Relaxed structures from a DFT study of CH3 adsorbed on bare α-Al2O3(0001)

They can include metastable forms and reference structures, such as a clean host or a free molecule. Learned potentials proposed many of the starting structures, and made any amorphous part.

A slab (Al56CH3O84, net moment 1 μB), relaxed in r2SCAN+rVV10 with the first 35 atoms held:
144
Lattice="12.5758 0 0 -6.2879 10.891 0 0 0 24" pbc="T T F"
Al 0.001 0 5
Al 8.085 1.556 5
Al 3.594 3.112 5
Al -0.897 4.668 5
Al 7.187 6.224 5
Al 2.696 7.78 5
Al -1.796 9.335 5
O 11.002 0.59 5.137
O 1.299 1.069 5.137
O 3.871 1.453 5.137
O 6.511 2.146 5.137
O 9.383 2.625 5.137
O -0.621 3.009 5.137
O 2.019 3.702 5.137
O 4.892 4.181 5.137
O 7.464 4.565 5.137
O -2.472 5.258 5.137
O 0.401 5.737 5.137
O 2.972 6.121 5.137
O 5.612 6.814 5.137
O -4.091 7.293 5.137
O -1.519 7.677 5.137
O 1.121 8.369 5.137
O 3.994 8.848 5.137
O 6.565 9.233 5.137
O -3.37 9.925 5.137
O -0.498 10.404 5.137
O 2.074 10.789 5.137
Al 5.391 1.038 6.002
Al 0.899 2.594 6.002
Al 8.984 4.149 6.002
Al 4.492 5.705 6.002
Al 0.001 7.261 6.002
Al -4.49 8.817 6.002
Al 3.594 10.373 6.002
Al 2.696 0.519 6.284
Al 10.78 2.075 6.284
Al 6.288 3.632 6.284
Al 1.799 5.187 6.284
Al -2.694 6.742 6.284
Al 5.39 8.297 6.284
Al 0.899 9.854 6.283
O 4.277 0.061 7.282
O 6.793 0.56 7.283
O 9.594 0.934 7.282
O -0.214 1.618 7.282
O 2.302 2.117 7.282
O 5.104 2.486 7.278
O 7.87 3.173 7.283
O 10.385 3.673 7.282
O 0.61 4.046 7.282
O 3.377 4.73 7.28
O 5.895 5.228 7.279
O 8.695 5.602 7.282
O -1.114 6.285 7.283
O 1.399 6.786 7.279
O 4.205 7.158 7.28
O 6.975 7.845 7.278
O -3.088 8.341 7.282
O -0.288 8.714 7.282
O 2.48 9.396 7.282
O 4.996 9.897 7.283
O -4.778 10.27 7.283
Al 0.002 0.001 8.178
Al 8.085 1.556 8.178
Al 3.598 3.114 8.174
Al -0.898 4.668 8.178
Al 7.183 6.227 8.174
Al 2.695 7.775 8.174
Al -1.796 9.336 8.178
Al 5.39 1.037 8.581
Al 0.901 2.595 8.581
Al 8.982 4.151 8.581
Al 4.492 5.705 8.602
Al 0.001 7.261 8.581
Al -4.49 8.817 8.581
Al 3.594 10.37 8.581
O 8.376 0.103 9.48
O 11.174 0.475 9.481
O 1.114 0.979 9.48
O 3.886 1.657 9.482
O 6.681 2.031 9.482
O 9.198 2.534 9.481
O -0.607 3.216 9.481
O 2.192 3.589 9.479
O 4.708 4.073 9.462
O 7.475 4.771 9.479
O -2.301 5.143 9.48
O 0.216 5.647 9.482
O 2.971 6.335 9.462
O 5.798 6.708 9.462
O 8.302 7.204 9.482
O -1.506 7.883 9.48
O 1.29 8.255 9.482
O 3.81 8.756 9.479
O 6.58 9.438 9.482
O -3.198 9.811 9.481
O -0.682 10.313 9.48
Al 2.697 0.522 10.477
Al 10.78 2.075 10.477
Al 6.279 3.639 10.474
Al 1.81 5.191 10.474
Al -2.697 6.742 10.477
Al 5.388 8.286 10.474
Al 0.901 9.851 10.477
Al 8.083 1.559 10.76
Al 3.6 3.123 10.754
Al -0.894 4.669 10.76
Al 7.175 6.224 10.754
Al 2.702 7.769 10.754
Al -1.796 9.336 10.759
Al 6.288 10.888 10.76
O 6.967 0.447 11.623
O 9.604 1.141 11.622
O -0.399 1.524 11.622
O 2.48 2.01 11.622
O 5.113 2.701 11.632
O 7.681 3.083 11.624
O -2.016 3.56 11.622
O 0.628 4.255 11.624
O 3.208 4.649 11.606
O 6.049 5.121 11.606
O 8.699 5.81 11.622
O -1.299 6.191 11.623
O 1.581 6.67 11.633
O 4.22 7.346 11.606
O 6.784 7.745 11.632
O -2.915 8.227 11.624
O -0.276 8.921 11.624
O 2.298 9.296 11.622
O 5.169 9.777 11.624
O -4.767 10.478 11.624
O -2.196 10.859 11.624
Al 5.391 1.039 11.732
Al 0.901 2.594 11.735
Al 8.983 4.151 11.735
Al 0.002 7.261 11.732
Al -4.491 8.817 11.732
Al 3.593 10.371 11.735
Al 4.492 5.705 11.971
C 4.492 5.704 14.244
H 4.702 4.647 14.348
H 3.471 6.051 14.349
H 5.303 6.415 14.349

A slab (Al56CH3O84, net moment 1 μB), relaxed in r2SCAN+rVV10 with the first 35 atoms held:
144
Lattice="12.5758 0 0 -6.2879 10.891 0 0 0 24" pbc="T T F"
Al 0.001 0 5
Al 8.085 1.556 5
Al 3.594 3.112 5
Al -0.897 4.668 5
Al 7.187 6.224 5
Al 2.696 7.78 5
Al -1.796 9.335 5
O 11.002 0.59 5.137
O 1.299 1.069 5.137
O 3.871 1.453 5.137
O 6.511 2.146 5.137
O 9.383 2.625 5.137
O -0.621 3.009 5.137
O 2.019 3.702 5.137
O 4.892 4.181 5.137
O 7.464 4.565 5.137
O -2.472 5.258 5.137
O 0.401 5.737 5.137
O 2.972 6.121 5.137
O 5.612 6.814 5.137
O -4.091 7.293 5.137
O -1.519 7.677 5.137
O 1.121 8.369 5.137
O 3.994 8.848 5.137
O 6.565 9.233 5.137
O -3.37 9.925 5.137
O -0.498 10.404 5.137
O 2.074 10.789 5.137
Al 5.391 1.038 6.002
Al 0.899 2.594 6.002
Al 8.984 4.149 6.002
Al 4.492 5.705 6.002
Al 0.001 7.261 6.002
Al -4.49 8.817 6.002
Al 3.594 10.373 6.002
Al 2.696 0.519 6.284
Al 10.78 2.075 6.284
Al 6.288 3.632 6.284
Al 1.799 5.187 6.284
Al -2.694 6.743 6.284
Al 5.39 8.297 6.284
Al 0.899 9.854 6.283
O 4.277 0.061 7.282
O 6.793 0.56 7.283
O 9.594 0.934 7.282
O -0.214 1.618 7.282
O 2.302 2.117 7.282
O 5.104 2.486 7.278
O 7.87 3.173 7.283
O 10.385 3.673 7.282
O 0.61 4.046 7.282
O 3.377 4.73 7.28
O 5.895 5.228 7.279
O 8.695 5.602 7.282
O -1.114 6.285 7.283
O 1.399 6.786 7.278
O 4.205 7.158 7.28
O 6.975 7.845 7.278
O -3.088 8.341 7.282
O -0.288 8.714 7.282
O 2.48 9.397 7.282
O 4.996 9.897 7.283
O -4.778 10.27 7.283
Al 0.002 0.001 8.178
Al 8.085 1.556 8.178
Al 3.598 3.114 8.174
Al -0.898 4.668 8.178
Al 7.183 6.227 8.174
Al 2.695 7.775 8.174
Al -1.796 9.336 8.178
Al 5.39 1.037 8.581
Al 0.901 2.595 8.581
Al 8.982 4.151 8.581
Al 4.492 5.705 8.602
Al 0.001 7.261 8.581
Al -4.49 8.817 8.581
Al 3.594 10.37 8.581
O 8.376 0.103 9.48
O 11.174 0.475 9.481
O 1.114 0.979 9.48
O 3.886 1.657 9.482
O 6.681 2.031 9.482
O 9.198 2.534 9.481
O -0.607 3.216 9.481
O 2.192 3.589 9.479
O 4.708 4.073 9.462
O 7.475 4.771 9.479
O -2.301 5.143 9.48
O 0.216 5.647 9.483
O 2.971 6.335 9.462
O 5.798 6.708 9.462
O 8.302 7.204 9.482
O -1.506 7.883 9.48
O 1.29 8.255 9.482
O 3.81 8.756 9.479
O 6.58 9.438 9.482
O -3.198 9.811 9.48
O -0.682 10.313 9.481
Al 2.697 0.522 10.477
Al 10.78 2.075 10.477
Al 6.279 3.639 10.474
Al 1.81 5.191 10.474
Al -2.697 6.742 10.477
Al 5.389 8.286 10.474
Al 0.901 9.851 10.477
Al 8.083 1.559 10.76
Al 3.6 3.123 10.754
Al -0.894 4.669 10.76
Al 7.174 6.224 10.754
Al 2.702 7.769 10.754
Al -1.796 9.336 10.76
Al 6.288 10.888 10.76
O 6.967 0.447 11.624
O 9.604 1.141 11.622
O -0.399 1.524 11.622
O 2.48 2.01 11.622
O 5.113 2.701 11.633
O 7.681 3.083 11.624
O -2.016 3.56 11.622
O 0.628 4.255 11.624
O 3.208 4.649 11.606
O 6.049 5.121 11.606
O 8.699 5.81 11.622
O -1.299 6.191 11.624
O 1.581 6.67 11.633
O 4.22 7.346 11.606
O 6.784 7.745 11.633
O -2.915 8.227 11.624
O -0.276 8.921 11.624
O 2.298 9.296 11.622
O 5.169 9.777 11.624
O -4.767 10.478 11.623
O -2.196 10.859 11.624
Al 5.391 1.039 11.732
Al 0.901 2.594 11.735
Al 8.983 4.151 11.735
Al 0.002 7.261 11.732
Al -4.491 8.816 11.732
Al 3.593 10.371 11.735
Al 4.492 5.705 11.971
C 4.493 5.705 14.244
H 4.712 4.65 14.348
H 3.47 6.043 14.35
H 5.298 6.423 14.348

A slab (Al56CH3O84, net moment 1 μB), relaxed in r2SCAN+rVV10 with the first 35 atoms held:
144
Lattice="12.5758 0 0 -6.2879 10.891 0 0 0 24" pbc="T T F"
Al 0.001 0 5
Al 8.085 1.556 5
Al 3.594 3.112 5
Al -0.897 4.668 5
Al 7.187 6.224 5
Al 2.696 7.78 5
Al -1.796 9.335 5
O 11.002 0.59 5.137
O 1.299 1.069 5.137
O 3.871 1.453 5.137
O 6.511 2.146 5.137
O 9.383 2.625 5.137
O -0.621 3.009 5.137
O 2.019 3.702 5.137
O 4.892 4.181 5.137
O 7.464 4.565 5.137
O -2.472 5.258 5.137
O 0.401 5.737 5.137
O 2.972 6.121 5.137
O 5.612 6.814 5.137
O -4.091 7.293 5.137
O -1.519 7.677 5.137
O 1.121 8.369 5.137
O 3.994 8.848 5.137
O 6.565 9.233 5.137
O -3.37 9.925 5.137
O -0.498 10.404 5.137
O 2.074 10.789 5.137
Al 5.391 1.038 6.002
Al 0.899 2.594 6.002
Al 8.984 4.149 6.002
Al 4.492 5.705 6.002
Al 0.001 7.261 6.002
Al -4.49 8.817 6.002
Al 3.594 10.373 6.002
Al 2.695 0.518 6.284
Al 10.78 2.074 6.284
Al 6.289 3.631 6.284
Al 1.797 5.187 6.284
Al -2.695 6.744 6.284
Al 5.392 8.298 6.284
Al 0.899 9.854 6.283
O 4.28 0.065 7.279
O 6.793 0.562 7.282
O 9.593 0.934 7.282
O -0.215 1.617 7.282
O 2.301 2.118 7.282
O 5.103 2.491 7.283
O 7.87 3.173 7.282
O 10.386 3.672 7.283
O 0.611 4.046 7.282
O 3.379 4.73 7.282
O 5.895 5.229 7.282
O 8.697 5.597 7.278
O -1.112 6.285 7.282
O 1.402 6.784 7.283
O 4.203 7.157 7.283
O 6.971 7.841 7.28
O -3.088 8.339 7.279
O -0.288 8.714 7.282
O 2.479 9.397 7.282
O 4.991 9.897 7.278
O -4.778 10.27 7.279
Al 8.085 1.556 8.178
Al 3.595 3.113 8.178
Al -0.897 4.667 8.178
Al 7.192 6.226 8.174
Al 2.695 7.78 8.178
Al -1.8 9.338 8.174
Al 6.289 10.887 8.174
Al 5.391 1.038 8.581
Al 0.899 2.591 8.581
Al 8.983 4.149 8.581
Al 4.494 5.707 8.581
Al -0.001 7.262 8.581
Al -4.49 8.817 8.602
Al 3.594 10.373 8.581
O 8.375 0.104 9.48
O 11.171 0.476 9.482
O 1.115 0.976 9.479
O 3.885 1.659 9.482
O 6.683 2.032 9.48
O 9.199 2.533 9.48
O -0.607 3.215 9.48
O 2.191 3.587 9.481
O 4.707 4.09 9.48
O 7.479 4.768 9.482
O -2.302 5.143 9.482
O 0.215 5.646 9.481
O 2.986 6.328 9.481
O 5.785 6.701 9.479
O 8.301 7.185 9.462
O -1.507 7.883 9.479
O 1.292 8.255 9.481
O 3.809 8.759 9.482
O 6.564 9.447 9.462
O -3.185 9.82 9.462
O -0.681 10.316 9.482
Al 2.694 0.506 10.474
Al 10.782 2.072 10.477
Al 6.29 3.634 10.477
Al 1.798 5.187 10.477
Al -2.704 6.751 10.474
Al 5.403 8.303 10.474
Al 0.896 9.854 10.477
Al 8.086 1.556 10.76
Al 3.593 3.109 10.76
Al -0.9 4.671 10.76
Al 7.193 6.235 10.754
Al 2.699 7.78 10.76
Al -1.808 9.335 10.754
Al -6.28 10.881 10.754
O 6.967 0.447 11.624
O 9.605 1.142 11.624
O -0.397 1.517 11.622
O 2.474 1.998 11.624
O 5.114 2.699 11.623
O 7.685 3.08 11.624
O -2.016 3.558 11.624
O 0.622 4.253 11.622
O 3.194 4.635 11.622
O 6.073 5.122 11.622
O 8.706 5.813 11.632
O -1.302 6.195 11.624
O 1.577 6.672 11.622
O 4.221 7.367 11.624
O 6.801 7.761 11.606
O -2.934 8.233 11.606
O -0.284 8.922 11.622
O 2.294 9.303 11.624
O 5.174 9.782 11.632
O -4.763 10.457 11.606
O -2.199 10.856 11.633
Al 5.39 1.037 11.732
Al 0.899 2.592 11.735
Al 8.984 4.151 11.732
Al 4.494 5.706 11.735
Al 0 7.263 11.735
Al 3.595 10.373 11.732
Al -4.49 8.817 11.971
C -4.487 8.82 14.243
H -4.236 7.772 14.349
H 7.055 9.127 14.349
H -3.705 9.563 14.345
